Relaxed structures from a DFT study of the gas-phase protolysis Co(CH2CHCH2)(CO)3 + CH3OH → Co(CH3O)(CO)3 + CH3CHCH2

They can include metastable forms and fragments. Learned potentials proposed many of the starting structures.

A free molecule (4 C, 1 Co, 3 H and 4 O atoms, triplet), relaxed in ωB97X-D3(BJ):
12
pbc="F F F"
Co 0 -0.478 -0.619
C -0.943 1.374 1.527
H 0.096 1.716 1.711
H -1.571 2.279 1.408
H -1.286 0.854 2.443
O -1.047 0.551 0.409
C -0.039 -2.376 -0.436
O -0.078 -3.496 -0.263
C 1.825 -0.144 -0.184
O 2.875 0.123 0.151
C 0.068 -0.284 -2.513
O 0.1 -0.119 -3.635

A free molecule (3 C and 6 H atoms, singlet), relaxed in ωB97X-D3(BJ):
9
pbc="F F F"
C -0.312 1.316 -0.345
H 0.22 1.825 0.467
H -0.846 1.946 -1.063
C -0.309 -0.014 -0.452
H -0.857 -0.477 -1.284
C 0.39 -0.957 0.487
H 1.133 -1.57 -0.05
H 0.908 -0.413 1.292
H -0.327 -1.657 0.948

The products' complex (7 C, 1 Co, 9 H and 4 O atoms, singlet), relaxed in ωB97X-D3(BJ):
21
pbc="F F F"
Co 0.038 0.166 -0.673
C 0.012 -1.774 0.172
H 0.645 -2.492 -0.364
H -1.061 -1.969 0.183
C 0.571 -0.908 1.099
H -0.117 -0.421 1.796
C 2.029 -0.922 1.489
H 2.153 -1.486 2.429
H 2.657 -1.41 0.727
C 1.606 -0.149 -1.495
O 2.587 -0.362 -2.029
C 0.518 1.826 -0.071
O 0.795 2.842 0.358
C -0.987 -0.096 -2.177
O -1.738 -0.254 -3.014
C -2.432 1.493 -0.03
H -3.428 1.33 0.424
H -2.002 2.398 0.452
H -2.603 1.751 -1.097
O -1.663 0.344 0.157
H 2.419 0.092 1.666
